Relaxed point defects in YTe2Ag (P3m1)

Each is one defect in a periodic cell, named by the atoms that it adds and removes. Nearby atoms may have rearranged, and its site needn't be the most stable one. Unless it was free, the lattice is the bulk crystal's, which may come from another functional.

One interstitial H atom (Ag12HTe24Y12, charge +1), loosely relaxed in r2SCAN:
49
Lattice="8.965 0 -7.3361 -4.4825 7.7639 -7.3361 4.4825 7.7639 7.3361" pbc="T T T"
Ag 6.689 6.433 -10.273
Ag 2.126 6.525 -10.313
Ag 4.515 10.317 -10.104
Te 4.405 5.207 -9.187
Te 6.76 9.013 -9.09
Te 2.224 9.058 -9.101
Y 6.611 3.976 -7.527
Y 2.237 3.861 -7.293
Y 0.001 7.732 -7.293
Y 4.481 7.771 -7.286
Y 8.992 7.756 -7.257
Y 2.237 11.629 -7.267
Y 6.716 11.606 -7.292
Te 4.572 2.6 -5.703
Te -2.246 6.441 -5.685
Te 2.251 6.445 -5.677
Te 6.732 6.398 -5.712
Te -0.088 10.344 -5.701
Te 4.478 10.333 -5.65
Te 8.972 10.336 -5.654
Te 6.744 14.213 -5.707
Te 9.068 2.415 -5.562
H 7.354 2.674 -5.608
Ag 6.757 6.486 -2.969
Ag 0.019 10.274 -2.966
Ag 0.018 2.582 -2.906
Ag 4.463 2.598 -2.947
Ag 2.265 6.454 -2.928
Ag 11.223 6.454 -2.916
Ag 4.485 10.33 -2.891
Ag 8.993 10.351 -2.902
Ag 2.219 14.219 -2.904
Te 2.247 1.28 -1.774
Te 0 5.179 -1.799
Te 4.519 5.178 -1.803
Te 8.961 5.17 -1.772
Te 2.248 9.029 -1.765
Te 6.741 9.044 -1.772
Te 11.232 9.046 -1.767
Te 0 12.856 -1.813
Te 4.479 12.915 -1.765
Y 2.289 3.942 -0.097
Y 0.013 15.378 -0.069
Y 8.967 7.741 0.036
Y 4.503 7.756 0.046
Y 2.255 11.604 0.047
Te 2.264 6.418 1.663
Te 6.74 6.452 1.677
Te 4.507 10.328 1.677

One interstitial H atom (Ag12HTe24Y12, charge -1), loosely relaxed in r2SCAN:
49
Lattice="8.965 0 -7.3361 -4.4825 7.7639 -7.3361 4.4825 7.7639 7.3361" pbc="T T T"
Y 4.491 7.74 -14.606
Ag 6.684 6.357 -10.356
Ag 2.124 6.397 -10.316
Ag 4.348 10.394 -10.311
Te 6.613 8.994 -9.247
Te 4.434 5.238 -9.061
Te 2.217 9.003 -9.122
Y 8.952 8.127 -7.351
Y 6.723 3.922 -7.313
Y -0.038 7.735 -7.336
Y 4.492 7.775 -7.255
Y 7.038 11.454 -7.345
Y 2.275 11.622 -7.348
Te -2.256 6.364 -5.751
Te 4.567 10.388 -5.752
Te 4.48 2.574 -5.691
Te 8.975 2.604 -5.706
Te 2.209 6.457 -5.699
Te 6.793 6.531 -5.721
Te -0.005 10.35 -5.725
Te 6.752 14.131 -5.725
Te 8.969 10.342 -5.216
Ag -0.008 2.714 -2.965
Ag 2.248 6.363 -2.96
Ag 6.835 6.409 -2.976
Ag 11.108 6.55 -3.02
Ag -0.019 10.337 -2.98
Ag 4.585 10.394 -3.022
Ag 2.323 14.293 -2.965
Ag 4.48 2.595 -2.931
Ag 8.949 10.349 -2.5
Te 2.341 9.005 -1.905
Te -0.013 13.044 -1.916
Te 2.214 1.324 -1.793
Te 4.523 5.183 -1.789
Te 9.035 5.137 -1.739
Te -0.023 5.255 -1.739
Te 6.678 8.984 -1.728
Te 11.277 9.057 -1.733
Te 4.415 12.885 -1.724
H -0.008 10.353 -0.536
Y 2.23 3.917 -0.017
Y 9.003 7.726 0.02
Y 1.921 11.457 -0.018
Y 6.673 11.617 0.028
Y 4.458 7.761 0.084
Te 6.742 6.439 1.634
Te 2.152 6.516 1.582
Te 4.382 10.373 1.623

One interstitial H atom (Ag12HTe24Y12, charge -3), relaxed in r2SCAN:
49
Lattice="8.965 0 -7.3361 -4.4825 7.7639 -7.3361 4.4825 7.7639 7.3361" pbc="T T T"
Y 4.427 7.712 -14.372
Ag 5.825 7.525 -10.859
Ag 3.11 7.104 -10.759
H 4.41 8.347 -10.011
Ag 4.501 10.393 -9.654
Te 1.686 8.904 -9.163
Te 4.477 5.047 -9.051
Te 7.343 8.928 -9.067
Y 4.492 7.983 -7.836
Y 2.439 11.449 -7.592
Y 6.538 11.448 -7.562
Y 2.232 3.908 -7.293
Y 6.743 3.908 -7.266
Y -0.036 7.681 -7.11
Y 9.079 7.648 -7.029
Te 2.386 6.515 -5.762
Te 6.584 6.536 -5.78
Te 0.084 10.382 -5.758
Te 6.579 14.012 -5.753
Te 4.466 2.581 -5.689
Te 4.471 10.249 -5.713
Te 8.91 10.345 -5.691
Te -2.226 6.231 -5.638
Te 8.966 2.621 -5.514
Ag 6.533 6.559 -3.052
Ag 4.064 2.687 -2.988
Ag 2.195 6.398 -3.034
Ag 9.041 10.304 -2.953
Ag 4.444 10.396 -2.962
Ag 0.3 10.561 -3.05
Ag 2.275 14.106 -3.035
Ag 0.044 2.679 -2.876
Ag 11.337 6.538 -2.925
Te 8.936 5.479 -1.956
Te 4.456 5.155 -1.771
Te 6.724 9.091 -1.776
Te 2.09 1.141 -1.658
Te -0.005 5.205 -1.704
Te 2.315 8.957 -1.743
Te 11.275 9.068 -1.675
Te 4.47 12.915 -1.706
Te 0.021 12.972 -1.681
Y 2.195 3.789 0.004
Y 4.581 7.726 0.021
Y 8.946 7.756 0.034
Y 2.246 11.512 -0.03
Te 6.77 6.299 1.562
Te 2.447 6.336 1.694
Te 4.494 10.286 1.696

One interstitial H atom (Ag12HTe24Y12, charge -2, atomic moments summing to 0.6 μB), loosely relaxed in r2SCAN:
49
Lattice="8.965 0 -7.3361 -4.4825 7.7639 -7.3361 4.4825 7.7639 7.3361" pbc="T T T"
Ag 2.113 6.398 -10.299
Ag 6.664 6.354 -10.338
Ag 4.38 10.384 -10.316
Te 6.631 8.99 -9.255
Te 4.428 5.231 -9.05
Te 2.223 9.018 -9.129
Y -0.044 7.732 -7.353
Y 2.298 11.628 -7.355
Y 6.729 3.917 -7.314
Y 4.501 7.805 -7.271
Y 8.939 8.157 -7.318
Y 7.156 11.479 -7.334
Y 8.979 15.417 -7.273
Te 4.484 2.568 -5.692
Te 8.975 2.573 -5.719
Te -2.22 6.385 -5.73
Te 2.22 6.469 -5.704
Te 6.774 6.523 -5.715
Te 0.002 10.353 -5.746
Te 4.586 10.405 -5.748
Te 6.729 14.144 -5.706
Te 8.982 10.256 -5.177
Ag -0.002 2.729 -2.984
Ag 2.241 6.388 -2.962
Ag 6.828 6.41 -2.968
Ag 11.086 6.575 -3.043
Ag -0.006 10.338 -2.996
Ag 4.573 10.37 -3.018
Ag 2.337 14.289 -2.973
Ag 4.469 2.593 -2.93
Ag 8.961 10.332 -2.468
Te -0.026 13.068 -2.015
Te 2.33 9.018 -1.881
Te 2.206 1.32 -1.794
Te 9.035 5.142 -1.753
Te 4.513 5.184 -1.786
Te -0.026 5.254 -1.737
Te 6.674 8.985 -1.717
Te 11.301 9.056 -1.722
Te 4.419 12.877 -1.717
H -0.037 10.342 -0.507
Y 2.225 3.909 -0.023
Y 9.023 7.714 0.007
Y 1.779 11.501 0.007
Y 6.671 11.617 0.037
Y 4.449 7.771 0.082
Te 6.748 6.444 1.621
Te 2.153 6.504 1.566
Te 4.368 10.384 1.613

One interstitial H atom (Ag12HTe24Y12, atomic moments summing to 0.6 μB), loosely relaxed in r2SCAN:
49
Lattice="8.965 0 -7.3361 -4.4825 7.7639 -7.3361 4.4825 7.7639 7.3361" pbc="T T T"
Ag 2.235 6.453 -10.272
Ag 6.699 6.474 -10.291
Ag 4.512 10.325 -10.192
Te 4.492 5.161 -9.123
Te 2.248 9.038 -9.125
Te 6.753 9.036 -9.1
Y 6.752 3.837 -7.297
Y 2.271 3.86 -7.32
Y 0.012 7.744 -7.316
Y 4.505 7.739 -7.306
Y 8.984 7.747 -7.278
Y 2.235 11.617 -7.302
Y 6.726 11.619 -7.292
Te 4.43 2.538 -5.687
Te 2.257 6.449 -5.695
Te 6.742 6.437 -5.678
Te -2.233 6.451 -5.703
Te -0.026 10.337 -5.712
Te 4.484 10.321 -5.684
Te 8.984 10.336 -5.673
Te 6.741 14.215 -5.693
Te 9.097 2.469 -5.631
H 7.076 2.947 -5.509
Ag 0.017 10.293 -2.976
Ag 0.005 2.604 -2.923
Ag 4.483 2.576 -2.933
Ag 6.725 6.449 -2.929
Ag 11.225 6.448 -2.917
Ag 2.272 6.468 -2.944
Ag 4.482 10.337 -2.931
Ag 8.961 10.338 -2.92
Ag 2.233 14.208 -2.918
Te 2.239 1.271 -1.796
Te 0.003 5.193 -1.806
Te 4.488 5.155 -1.774
Te 8.972 5.159 -1.778
Te 2.253 9.04 -1.77
Te 6.727 9.034 -1.784
Te 11.219 9.035 -1.79
Te 0.009 12.872 -1.798
Te 4.488 12.918 -1.778
Y 2.208 3.871 -0.021
Y 4.494 7.745 0.04
Y 8.966 7.74 0.024
Y 2.273 11.613 0.042
Y 0.011 15.447 -0.039
Te 2.258 6.417 1.661
Te 6.736 6.436 1.662
Te 4.511 10.328 1.655
